Relaxed structures from a DFT study of interstitial H near the interface of HfO2/SiO2 on Si(110)

They can include metastable forms and reference structures, such as a clean host or a free molecule. Learned potentials proposed many of the starting structures, and made any amorphous part.

A periodic cell (H5Hf34O130Si122, charge +1), relaxed in HSE06:
291
Lattice="10.8885 0 0 0 11.549 0 -0.6497 0.8591 35.8661" pbc="T T T"
Si 2.407 5.856 0.206
Si 8.046 5.979 0.306
Si 1.171 7.906 0.329
Si 6.738 7.958 0.264
Si 2.558 9.846 0.271
Si 7.911 10.034 0.325
Si 6.775 3.953 0.362
Si 6.507 0.377 0.51
Si 8.12 2.039 0.519
Si 2.593 2.136 0.473
Si 1.115 3.942 0.547
Si 1.25 0.215 0.569
Si 3.939 5.959 2.096
Si 5.325 7.896 2.184
Si 3.909 9.788 2.229
Si 5.359 4.058 2.276
Si 9.346 5.974 2.296
Si 10.721 7.915 2.289
Si 9.333 9.855 2.26
Si 5.192 0.203 2.391
Si 9.444 2.091 2.424
Si 3.936 2.172 2.38
Si 10.777 0.166 2.454
Si 10.699 4.05 2.451
Si 2.596 5.982 4.118
Si 6.646 0.181 4.237
Si 6.666 4.065 4.228
Si 8.011 5.989 4.222
Si 1.196 7.889 4.207
Si 6.628 7.888 4.165
Si 2.578 9.788 4.198
Si 8 9.806 4.204
Si 1.256 0.178 4.307
Si 7.99 2.113 4.26
Si 2.548 2.152 4.27
Si 1.215 4.083 4.307
Si 5.284 0.195 6.142
Si 5.289 4.058 6.133
Si 3.92 5.975 6.094
Si 9.367 5.983 6.143
Si 5.285 7.887 6.096
Si 10.745 7.89 6.146
Si 3.942 9.809 6.126
Si 9.365 9.806 6.137
Si 10.726 0.188 6.158
Si 3.94 2.132 6.156
Si 9.374 2.125 6.177
Si 10.728 4.063 6.218
Si 7.992 5.98 8.042
Si 6.615 7.886 8.027
Si 1.232 11.739 8.025
Si 6.637 0.201 8.057
Si 2.577 2.127 8.07
Si 8.004 2.127 8.101
Si 1.215 4.046 8.136
Si 6.642 4.049 8.057
Si 2.582 5.961 8.063
Si 1.234 7.899 8.057
Si 2.587 9.819 8.06
Si 7.979 9.806 8.055
Si 9.419 5.994 9.902
Si 5.248 7.883 9.946
Si 10.701 11.727 9.861
Si 3.896 2.135 10.018
Si 9.409 2.12 10.008
Si 5.309 4.025 9.998
Si 3.918 5.929 10.026
Si -0.135 7.915 9.961
Si 3.913 9.824 10.024
Si 9.357 9.814 9.963
Si 5.269 11.751 9.967
Si -0.158 4.069 10.065
Si 1.125 11.734 11.745
Si 2.372 2.169 11.847
Si 6.856 4.019 11.795
Si 8.088 5.993 11.789
Si 6.705 7.874 11.771
Si 6.671 11.766 11.838
Si 1.246 7.865 11.869
Si 8.032 9.82 11.92
Si 8.107 2.054 11.969
Si 2.546 5.937 11.98
Si 2.518 9.843 11.956
Si 1.031 4.068 12.12
Si 5.376 4.098 13.522
Si 5.156 0.43 13.589
Si 3.842 2.341 13.593
Si 5.38 8.004 13.666
Si 4.095 9.92 13.726
Si -0.137 11.71 13.688
Si 4.073 6.002 13.789
Si 9.28 5.991 13.792
Si -0.082 7.779 13.771
Si 9.486 9.686 13.818
Si 9.22 1.896 14.099
Si 10.443 3.989 14.14
O 1.221 11.86 14.666
H 5.884 0.673 14.835
H 8.293 6.204 14.887
O 6.343 8.337 14.956
O 3.299 2.78 15.123
O 5.637 3.959 15.192
O 0.816 7.793 15.182
O 3.511 5.475 15.282
O 8.742 9.34 15.257
O 8.248 1.474 15.394
O 3.841 9.709 15.353
O 0.241 4.226 15.653
Si 4.113 4.034 15.831
Si 7.27 9.232 15.916
O 6.846 10.79 16.116
Si 1.241 11.527 16.231
O 0.417 10.145 16.372
Si 7.617 0.587 16.616
Si 0.909 8.617 16.555
Si 3.429 9.903 16.877
O 2.682 11.341 16.924
O 0.496 1.135 17.015
Si -0.132 4.496 17.188
O 2.404 8.671 17.173
O 7.192 8.493 17.339
O 4.048 3.925 17.425
O 9.405 5.382 17.36
O 6.536 1.421 17.518
O 8.783 11.658 17.64
O -0.059 8.028 17.681
O 10.419 3.164 18.033
O 1.058 5.244 18
O 4.506 9.912 18.087
Si 0.473 1.924 18.394
O 7.053 5.882 18.646
Si 8.643 5.753 18.709
O 1.929 2.309 19.008
Si 6.516 1.805 19.096
O 8.976 7.33 19.163
Hf 6.853 7.938 19.156
Si 10.475 8.006 19.231
O 7.304 3.168 19.344
Hf 3.639 3.715 19.327
Hf 9.119 11.14 19.486
O -0.109 1.016 19.642
Si 1.242 5.548 19.6
Si 4.213 9.485 19.64
O 5.006 2.059 19.743
O 4.77 7.913 19.663
O 2.829 5.579 19.84
O 7.707 9.627 19.876
O 7.26 0.618 19.964
O 0.579 6.987 19.987
O 10.366 9.442 19.971
O 8.99 4.989 20.095
O 2.723 9.791 20.13
O 0.573 4.38 20.487
O 5.008 4.772 20.501
Hf 6.987 4.554 20.718
O 5.216 10.14 20.722
O 6.679 6.718 21.009
Hf 1.605 1.464 21.062
O 2.992 2.947 21.126
Hf 4.473 6.635 21.388
O 9.026 11.293 21.534
Hf 6.903 10.76 21.575
O 3.165 12.028 21.788
Hf 4.589 2.095 21.948
Hf 10.088 4.662 21.925
O 3.085 7.966 22.035
O 0.712 11.2 21.994
O 6.383 3.06 22.064
O 9.531 7.459 22.101
Hf 2.475 9.996 22.132
Hf 9.979 9.437 22.229
O 8.068 5.029 22.523
O 7.769 9.215 22.592
O 5.654 12.006 22.63
O 9.437 2.876 22.7
O 1.004 2.154 22.826
O 3.387 5.58 22.791
Hf 7.718 7.129 22.793
O 0.937 8.784 22.943
O 0.501 5.563 22.999
O 5.591 7.391 23.1
Hf 10.127 0.875 23.233
Hf 1.775 6.983 23.446
O 3.752 2.883 23.713
Hf 7.572 2.901 23.743
O 3.777 10.023 23.76
O 8.229 0.978 23.906
O 9.771 10.49 23.901
O 5.971 4.686 24.451
Hf 4.005 4.821 24.504
Hf 4.864 8.486 24.598
Hf 4.952 11.679 24.565
Hf 1.896 2.293 24.724
O 8.315 6.736 24.748
O 6.265 10.128 24.659
O 6.048 1.864 24.824
O 3.32 7.113 24.849
O 0.183 1.153 25.018
O 3.115 0.783 25.265
O 2.086 4.272 25.263
O 0.677 6.81 25.375
Hf 8.261 10.546 25.416
O 7.949 3.521 25.645
Hf 7.139 5.45 25.995
O 5.856 7.091 26.009
O 9.678 9.22 26.02
Hf 9.778 7.34 26.101
O 8.871 12.031 26.493
O 4.482 9.211 26.596
O 5.208 11.791 26.643
Hf 6.471 2.346 26.745
O 3.893 5.409 26.656
Hf 1.748 5.664 26.782
O 1.592 2.062 26.898
O 7.339 9.865 27.114
Hf -0.118 12.088 27.051
O 4.417 2.551 27.227
O 8.579 6.141 27.311
Hf 3.23 0.813 27.409
O 6.236 4.267 27.4
Hf 4.43 7.334 27.438
O 1.718 10.834 27.369
O 0.141 4.691 27.573
O 2.42 7.532 27.614
Hf 5.669 10.219 27.892
O -0.163 7.453 27.986
Hf 1.095 9.046 28.238
Hf 4.402 4.181 28.401
O 6.827 1.604 28.517
O -0.436 1.78 28.486
O 2.463 4.561 28.475
O -0.494 10.466 28.511
Hf 1.028 3.063 28.716
Hf 9.764 5.705 28.962
O 4.989 6.069 29.005
O 5.19 8.55 29.007
O 4.27 11.449 29.037
O 2.617 1.841 29.287
O 8.242 4.676 29.733
O 8.09 11.335 29.743
Si 9.548 10.678 29.885
Si 7.31 1.179 29.982
O 0.186 4.4 30.122
O 1.751 8.947 30.067
O 4.674 3.326 30.322
O 9.254 9.225 30.436
Hf 4.094 1.159 30.594
O 9.743 6.777 30.641
Hf 5.386 7.21 30.581
O 8.288 2.252 30.657
O 6.013 0.916 30.905
O 7.22 7.572 30.943
O -0.389 11.503 30.891
Si 8.148 3.805 31.079
Si 8.788 7.917 31.218
Si 2.256 8.524 31.523
O 3.969 8.577 31.505
O 0.41 2.373 31.582
H 4.258 9.502 31.564
Si 0.035 3.952 31.687
Si 5.161 4.091 31.716
O 4.777 5.649 31.681
O 6.762 4.007 31.879
O 1.918 7.021 31.921
Si -0.185 0.956 32.123
O 9.378 4.136 32.106
O 3.385 11.584 32.084
O 1.109 4.679 32.648
O 1.849 9.539 32.673
O 4.41 3.138 32.814
O 8.885 8.274 32.788
O 9.324 1.125 32.931
O 0.969 11.938 33.086
Si 1.319 6.194 33.196
Si 2.287 11.038 33.152
O -0.148 6.688 33.588
Si 9.579 7.668 34.099
Si 8.982 1.141 34.508
Si 4.366 3.079 34.455
O 2.284 6.416 34.484
O 2.756 10.898 34.694
O 8.185 2.49 34.931
O 2.825 3.083 34.932
O 5.139 4.423 34.941
O 8.483 6.832 34.93
H 5.19 8.778 34.934
O 8.17 11.33 34.869
O 5.05 1.704 34.982
O -0.623 8.833 34.983
O -0.488 1.191 35.231
H -0.459 4.652 35.253

A periodic cell (H5Hf34O130Si122, net moment 1 μB), relaxed in HSE06:
291
Lattice="10.8885 0 0 0 11.549 0 -0.6497 0.8591 35.8661" pbc="T T T"
Si 2.39 5.852 0.188
Si 8.013 5.992 0.299
Si 1.167 7.907 0.33
Si 2.541 9.858 0.255
Si 6.755 3.96 0.369
Si 6.753 7.976 0.354
Si 7.894 10.049 0.355
Si 6.489 0.386 0.536
Si 8.103 2.048 0.534
Si 2.582 2.136 0.481
Si 1.232 0.223 0.572
Si 1.103 3.939 0.557
Si 3.917 5.96 2.092
Si 5.293 7.905 2.199
Si 3.88 9.798 2.231
Si 5.344 4.066 2.287
Si 9.337 5.974 2.29
Si 10.713 7.915 2.291
Si 9.327 9.855 2.282
Si 5.171 0.205 2.411
Si 9.436 2.095 2.434
Si 3.924 2.178 2.39
Si 10.768 0.17 2.465
Si 10.694 4.051 2.465
Si 2.585 5.986 4.122
Si 6.632 0.183 4.248
Si 6.654 4.07 4.235
Si 7.997 5.995 4.215
Si 1.181 7.891 4.215
Si 6.605 7.89 4.179
Si 2.562 9.792 4.206
Si 7.982 9.805 4.215
Si 1.246 0.184 4.318
Si 7.977 2.117 4.266
Si 2.538 2.157 4.28
Si 1.205 4.087 4.322
Si 5.278 4.062 6.14
Si 3.906 5.978 6.101
Si 9.35 5.988 6.142
Si 5.272 7.889 6.114
Si 3.928 9.81 6.133
Si 9.35 9.808 6.145
Si 5.272 0.197 6.153
Si 10.712 0.191 6.165
Si 3.93 2.135 6.164
Si 9.359 2.128 6.183
Si 10.713 4.067 6.226
Si 10.731 7.893 6.153
Si 1.218 0.193 8.032
Si 7.98 5.984 8.046
Si 6.602 7.889 8.041
Si 6.625 0.203 8.068
Si 2.564 2.13 8.076
Si 7.991 2.13 8.108
Si 1.201 4.049 8.144
Si 6.63 4.052 8.064
Si 2.569 5.963 8.069
Si 1.22 7.902 8.062
Si 2.574 9.821 8.067
Si 7.967 9.808 8.065
Si 9.407 5.996 9.905
Si 10.689 11.729 9.868
Si 3.883 2.137 10.024
Si 9.396 2.122 10.014
Si 5.298 4.027 10.004
Si 3.905 5.931 10.033
Si -0.146 7.918 9.967
Si 5.236 7.885 9.958
Si 3.9 9.826 10.031
Si 9.345 9.816 9.972
Si 5.257 11.752 9.977
Si -0.171 4.071 10.071
Si 6.846 4.02 11.799
Si 8.078 5.995 11.792
Si 6.694 7.876 11.78
Si 1.112 11.735 11.752
Si 6.659 11.767 11.848
Si 2.359 2.17 11.851
Si 1.234 7.867 11.874
Si 8.022 9.822 11.93
Si 8.096 2.054 11.976
Si 2.534 5.939 11.986
Si 2.507 9.844 11.965
Si 1.018 4.07 12.126
Si 5.365 4.101 13.523
Si 5.143 0.432 13.598
Si 3.83 2.343 13.594
Si 5.372 8.006 13.676
Si 4.085 9.92 13.735
Si -0.147 11.711 13.696
Si 4.063 6.004 13.795
Si 9.269 5.992 13.795
Si -0.092 7.78 13.777
Si 9.476 9.686 13.829
Si 9.208 1.896 14.106
Si 10.428 3.989 14.142
O 1.215 11.859 14.667
H 5.863 0.678 14.848
H 8.279 6.205 14.887
O 6.336 8.338 14.962
O 3.288 2.784 15.121
O 5.627 3.959 15.19
O 0.814 7.794 15.181
O 3.503 5.475 15.285
O 8.733 9.334 15.265
O 8.235 1.477 15.396
O 3.836 9.705 15.36
O 0.226 4.225 15.65
Si 4.104 4.034 15.838
Si 7.261 9.232 15.93
O 6.84 10.793 16.111
Si 1.237 11.528 16.235
O 0.414 10.144 16.37
Si 7.611 0.586 16.625
Si 0.905 8.615 16.559
Si 3.425 9.901 16.886
O 2.679 11.34 16.923
O 0.494 1.138 17.014
Si -0.151 4.494 17.187
O 2.399 8.67 17.175
O 9.382 5.374 17.35
O 7.181 8.496 17.348
O 4.043 3.92 17.426
O 6.532 1.42 17.525
O 8.783 11.653 17.636
O -0.066 8.025 17.677
O 10.407 3.158 18.026
O 1.035 5.251 17.988
O 4.505 9.911 18.09
Si 0.47 1.925 18.397
O 7.041 5.889 18.64
Si 8.629 5.753 18.705
O 1.925 2.313 19.004
Si 6.514 1.806 19.106
O 8.973 7.328 19.156
Hf 6.848 7.941 19.177
Si 10.471 8.001 19.231
O 7.3 3.172 19.341
Hf 3.646 3.716 19.34
Hf 9.117 11.135 19.49
O -0.112 1.014 19.638
Si 1.232 5.539 19.591
Si 4.22 9.487 19.649
O 5.007 2.059 19.747
O 4.769 7.912 19.666
O 2.817 5.566 19.819
O 7.715 9.627 19.878
O 7.263 0.619 19.966
O 0.576 6.981 19.98
O 10.37 9.44 19.963
O 8.983 4.989 20.087
O 2.732 9.806 20.133
O 0.559 4.371 20.472
O 5.008 4.788 20.5
Hf 6.984 4.557 20.722
O 5.236 10.135 20.72
O 6.691 6.726 21.011
Hf 1.606 1.462 21.067
O 2.994 2.947 21.124
Hf 4.483 6.648 21.419
O 9.03 11.291 21.528
Hf 6.91 10.768 21.596
O 3.167 12.032 21.796
Hf 10.085 4.663 21.923
Hf 4.584 2.104 21.976
O 3.085 7.971 22.024
O 0.716 11.201 21.985
O 6.381 3.066 22.061
O 9.537 7.456 22.101
Hf 2.48 9.999 22.142
Hf 9.986 9.438 22.231
O 8.066 5.033 22.517
O 7.784 9.215 22.594
O 5.651 12.007 22.625
O 9.438 2.886 22.702
O 1.005 2.159 22.817
O 3.391 5.582 22.79
Hf 7.726 7.128 22.809
O 0.942 8.785 22.941
O 0.509 5.555 22.984
O 5.598 7.398 23.102
Hf 10.13 0.883 23.236
Hf 1.773 6.98 23.448
O 3.748 2.895 23.716
Hf 7.566 2.904 23.751
O 3.776 10.018 23.762
O 8.223 0.979 23.879
O 9.788 10.497 23.892
O 5.966 4.683 24.454
Hf 4.002 4.842 24.528
Hf 4.87 8.489 24.622
O 6.271 10.122 24.632
Hf 4.957 11.675 24.575
Hf 1.902 2.299 24.732
O 6.043 1.867 24.804
O 8.322 6.714 24.751
O 3.324 7.11 24.831
O 0.19 1.155 25.006
O 3.121 0.779 25.254
O 2.082 4.278 25.266
O 0.682 6.801 25.358
Hf 8.267 10.531 25.408
O 7.937 3.517 25.649
Hf 7.136 5.443 26.014
O 5.853 7.084 26.001
O 9.672 9.19 25.988
Hf 9.789 7.318 26.114
O 8.894 12.015 26.466
O 4.494 9.227 26.595
O 5.235 11.803 26.635
Hf 6.43 2.345 26.745
O 3.886 5.413 26.654
Hf 1.747 5.678 26.803
O 1.594 2.052 26.882
Hf -0.103 12.072 27.047
O 7.351 9.863 27.081
O 4.399 2.562 27.213
O 8.576 6.13 27.325
Hf 3.24 0.801 27.409
O 6.221 4.273 27.412
O 1.725 10.835 27.374
Hf 4.448 7.337 27.463
O 0.138 4.678 27.572
O 2.435 7.542 27.607
Hf 5.7 10.208 27.915
O -0.136 7.418 27.979
Hf 1.107 9.039 28.271
Hf 4.39 4.189 28.428
O 6.834 1.618 28.505
O -0.431 1.762 28.477
O 2.451 4.557 28.473
O -0.503 10.458 28.487
Hf 1.029 3.05 28.698
O 5.331 8.505 28.938
Hf 9.762 5.676 28.98
O 4.893 6.066 29.034
O 4.275 11.437 29.013
O 2.62 1.833 29.265
O 8.248 4.627 29.733
O 8.047 11.294 29.687
Si 9.515 10.65 29.851
Si 7.309 1.158 29.965
O 0.183 4.338 30.136
O 1.729 8.956 30.076
O 4.665 3.298 30.327
O 9.234 9.184 30.367
Hf 4.092 1.142 30.587
O 8.327 2.198 30.634
O 9.731 6.748 30.643
Hf 5.353 7.228 30.638
O 6.017 0.918 30.893
O -0.465 11.496 30.877
O 7.221 7.559 31.019
Si 8.163 3.747 31.074
Si 8.78 7.905 31.211
O 3.975 8.391 31.378
Si 2.384 8.486 31.496
O 0.417 2.32 31.655
Si 0.041 3.901 31.708
Si 5.183 4.051 31.721
O 4.831 5.599 31.708
O 6.779 3.903 31.881
O 1.779 7.047 31.921
Si -0.226 0.901 32.14
O 9.379 4.087 32.112
O 3.292 11.778 32.129
O 1.091 4.664 32.665
O 1.987 9.518 32.659
O 4.421 3.119 32.832
O 8.975 8.316 32.764
H 5.804 10.05 32.828
O 9.279 1.105 32.945
H 6.541 10.008 32.933
Si 2.277 11.028 33.141
O 0.861 11.792 33.118
Si 1.276 6.198 33.187
O -0.191 6.618 33.684
Si 9.569 7.674 34.097
Si 8.96 1.15 34.52
Si 4.352 3.07 34.459
O 2.26 6.41 34.479
O 2.741 10.929 34.703
O 8.144 2.49 34.941
O 2.812 3.077 34.945
O 8.41 6.89 34.901
O 8.172 11.333 34.917
O 5.033 1.703 35.014
O 5.115 4.416 34.967
O 10.251 8.828 35.006
O -0.513 1.248 35.248
H -0.497 4.623 35.291

A periodic cell (H5Hf34O130Si122, charge -1), relaxed in HSE06:
291
Lattice="10.8885 0 0 0 11.549 0 -0.6497 0.8591 35.8661" pbc="T T T"
Si 6.52 7.971 0.011
Si 2.411 5.852 0.208
Si 7.944 6.103 0.296
Si 1.186 7.904 0.344
Si 2.561 9.853 0.281
Si 7.847 9.936 0.332
Si 6.785 3.985 0.36
Si 6.517 0.343 0.539
Si 8.096 2.039 0.544
Si 2.584 2.125 0.494
Si 1.233 0.207 0.587
Si 1.119 3.94 0.574
Si 3.96 5.985 2.09
Si 5.384 7.904 2.095
Si 3.925 9.764 2.234
Si 9.312 9.848 2.249
Si 5.355 4.064 2.273
Si 9.319 5.976 2.256
Si 10.707 7.912 2.292
Si 5.18 0.196 2.407
Si 9.445 2.095 2.435
Si 3.939 2.172 2.394
Si 10.758 0.156 2.471
Si 10.687 4.062 2.466
Si 2.603 5.986 4.107
Si 6.601 7.885 4.138
Si 6.646 0.174 4.241
Si 6.665 4.072 4.225
Si 8.009 6 4.204
Si 1.192 7.886 4.204
Si 2.579 9.783 4.193
Si 7.992 9.791 4.2
Si 1.259 0.176 4.307
Si 7.982 2.114 4.263
Si 2.545 2.153 4.277
Si 1.217 4.088 4.311
Si 5.282 0.192 6.144
Si 5.288 4.061 6.13
Si 3.918 5.978 6.092
Si 9.359 5.984 6.132
Si 5.29 7.886 6.091
Si 10.742 7.889 6.144
Si 3.94 9.803 6.125
Si 9.358 9.804 6.132
Si 10.723 0.185 6.156
Si 3.941 2.132 6.158
Si 9.371 2.124 6.176
Si 10.724 4.066 6.218
Si 7.99 5.982 8.037
Si 6.609 7.886 8.028
Si 1.228 11.738 8.025
Si 6.634 0.199 8.06
Si 2.574 2.127 8.07
Si 8.001 2.127 8.101
Si 1.211 4.047 8.137
Si 6.639 4.049 8.056
Si 2.58 5.961 8.061
Si 1.229 7.898 8.056
Si 2.585 9.817 8.059
Si 7.978 9.804 8.055
Si 9.413 5.993 9.9
Si 10.699 11.726 9.864
Si 3.892 2.134 10.02
Si 9.404 2.119 10.009
Si 5.307 4.025 9.998
Si 3.914 5.928 10.027
Si -0.137 7.914 9.962
Si 5.246 7.882 9.951
Si 3.908 9.822 10.025
Si 9.353 9.813 9.966
Si 5.267 11.749 9.97
Si -0.162 4.069 10.065
Si 6.852 4.018 11.798
Si 8.085 5.993 11.788
Si 6.7 7.874 11.779
Si 1.119 11.733 11.751
Si 6.666 11.764 11.844
Si 2.37 2.167 11.851
Si 1.24 7.864 11.872
Si 8.029 9.819 11.924
Si 8.104 2.052 11.972
Si 2.543 5.936 11.983
Si 2.515 9.842 11.96
Si 1.027 4.067 12.122
Si 5.374 4.097 13.526
Si 5.152 0.428 13.596
Si 3.838 2.34 13.596
Si 5.378 8.003 13.675
Si 4.089 9.918 13.731
Si -0.142 11.706 13.694
Si 4.068 6 13.793
Si 9.276 5.989 13.79
Si -0.086 7.779 13.774
Si 9.477 9.683 13.824
Si 9.213 1.893 14.101
Si 10.436 3.985 14.135
O 1.215 11.851 14.676
H 5.869 0.668 14.849
H 8.292 6.201 14.889
O 6.334 8.338 14.972
O 3.297 2.778 15.129
O 5.635 3.958 15.198
O 0.813 7.799 15.187
O 3.509 5.473 15.289
O 8.735 9.335 15.267
O 8.243 1.476 15.402
O 3.837 9.71 15.362
O 0.225 4.221 15.655
Si 4.111 4.032 15.838
Si 7.264 9.232 15.93
O 6.845 10.792 16.125
Si 1.237 11.526 16.242
O 0.412 10.145 16.392
Si 7.616 0.589 16.626
Si 0.906 8.615 16.564
Si 3.427 9.901 16.886
O 2.678 11.338 16.933
O 0.499 1.139 17.022
Si -0.155 4.491 17.187
O 2.402 8.669 17.179
O 4.047 3.921 17.43
O 9.378 5.371 17.356
O 7.186 8.497 17.354
O 6.537 1.422 17.532
O 8.785 11.658 17.646
O -0.059 8.018 17.686
O 10.405 3.158 18.034
O 1.028 5.249 17.994
O 4.506 9.91 18.094
Si 0.471 1.927 18.403
O 7.04 5.892 18.65
Si 8.628 5.755 18.71
O 1.926 2.318 19.011
Si 6.515 1.809 19.111
O 8.973 7.33 19.161
Hf 6.848 7.946 19.179
Si 10.473 8 19.237
O 7.3 3.175 19.349
Hf 3.648 3.717 19.341
Hf 9.119 11.136 19.495
O -0.11 1.016 19.646
Si 1.228 5.533 19.596
O 4.768 7.915 19.674
Si 4.22 9.489 19.653
O 5.009 2.062 19.754
O 2.813 5.561 19.822
O 7.716 9.629 19.884
O 7.265 0.623 19.974
O 0.571 6.975 19.991
O 10.372 9.438 19.97
O 8.981 4.993 20.094
O 2.734 9.811 20.14
O 0.556 4.365 20.48
O 5.006 4.795 20.505
Hf 6.981 4.562 20.728
O 5.238 10.139 20.722
O 6.691 6.731 21.019
Hf 1.605 1.469 21.076
O 2.996 2.951 21.131
Hf 4.484 6.653 21.43
O 9.032 11.293 21.534
Hf 6.91 10.774 21.602
O 3.165 12.037 21.804
Hf 10.083 4.668 21.929
Hf 4.581 2.11 21.991
O 3.083 7.975 22.027
O 0.716 11.205 21.992
O 6.378 3.071 22.067
O 9.536 7.459 22.11
Hf 9.986 9.443 22.238
Hf 2.48 10.004 22.15
O 8.063 5.037 22.523
O 7.784 9.221 22.6
O 5.647 12.008 22.632
O 9.439 2.892 22.709
O 1.006 2.163 22.827
O 3.39 5.587 22.799
Hf 7.724 7.133 22.817
O 0.942 8.789 22.948
O 0.51 5.557 22.987
O 5.597 7.407 23.111
Hf 10.131 0.887 23.245
Hf 1.772 6.983 23.455
O 3.743 2.902 23.726
Hf 7.564 2.91 23.758
O 3.774 10.02 23.771
O 8.221 0.986 23.879
O 9.788 10.502 23.898
O 5.959 4.689 24.461
Hf 3.995 4.852 24.545
Hf 4.87 8.493 24.64
O 6.27 10.124 24.637
Hf 4.957 11.677 24.588
Hf 1.902 2.303 24.75
O 6.038 1.872 24.802
O 8.317 6.713 24.754
O 3.324 7.116 24.832
O 0.188 1.159 25.014
O 3.121 0.781 25.264
O 2.078 4.283 25.28
O 0.685 6.8 25.359
Hf 8.265 10.527 25.417
O 7.93 3.522 25.654
Hf 7.13 5.448 26.024
O 5.848 7.089 26.011
O 9.667 9.181 25.986
Hf 9.79 7.31 26.118
O 8.896 12.012 26.468
O 4.497 9.235 26.611
O 5.244 11.812 26.645
Hf 6.414 2.353 26.749
O 3.877 5.424 26.667
Hf 1.741 5.685 26.825
O 1.59 2.052 26.893
O 7.347 9.859 27.082
Hf -0.103 12.074 27.059
O 4.388 2.572 27.214
O 8.573 6.129 27.328
Hf 3.239 0.804 27.426
O 6.209 4.282 27.415
O 1.721 10.84 27.387
Hf 4.449 7.344 27.485
O 0.136 4.674 27.579
O 2.438 7.551 27.621
Hf 5.707 10.211 27.939
O -0.127 7.406 27.971
Hf 1.096 9.041 28.285
Hf 4.386 4.192 28.449
O 6.825 1.654 28.513
O -0.438 1.767 28.481
O 2.446 4.557 28.486
O -0.516 10.457 28.487
Hf 1.022 3.051 28.719
O 5.35 8.504 28.949
Hf 9.754 5.671 28.996
O 4.888 6.068 29.049
O 4.275 11.442 29.019
O 2.616 1.831 29.271
O 8.24 4.621 29.736
O 8.021 11.302 29.652
Si 9.485 10.645 29.846
Si 7.3 1.168 29.965
O 0.174 4.343 30.142
O 1.692 8.952 30.091
O 4.654 3.298 30.338
O 9.172 9.179 30.338
Hf 4.084 1.145 30.61
O 8.323 2.197 30.64
O 9.721 6.761 30.633
Hf 5.343 7.218 30.671
O 6.013 0.917 30.894
O -0.508 11.49 30.877
Si 8.154 3.746 31.084
O 7.213 7.534 31.056
Si 8.768 7.909 31.227
O 3.943 8.379 31.351
Si 2.357 8.477 31.511
O 0.389 2.313 31.633
Si 0.031 3.897 31.718
Si 5.17 4.042 31.745
O 4.812 5.588 31.719
O 6.768 3.903 31.88
O 1.75 7.04 31.93
Si -0.253 0.895 32.144
O 9.369 4.094 32.114
O 3.279 11.774 32.125
H 6.259 10.41 32.436
O 1.085 4.654 32.667
O 1.982 9.517 32.668
O 4.419 3.096 32.842
O 9.009 8.335 32.76
O 9.266 1.101 32.96
H 6.085 9.907 32.96
O 0.854 11.788 33.091
Si 1.253 6.191 33.206
Si 2.269 11.027 33.153
O -0.223 6.595 33.681
Si 9.566 7.685 34.114
Si 8.951 1.111 34.547
Si 4.367 3.055 34.484
O 2.245 6.404 34.481
O 2.724 10.955 34.707
O 8.396 6.939 34.919
O 8.155 11.303 34.919
O 5.047 1.687 35.022
O 8.164 2.47 34.962
O 2.823 3.067 34.958
O 5.135 4.404 34.96
O -0.591 8.829 34.991
O -0.503 1.192 35.247
H -0.474 4.628 35.3
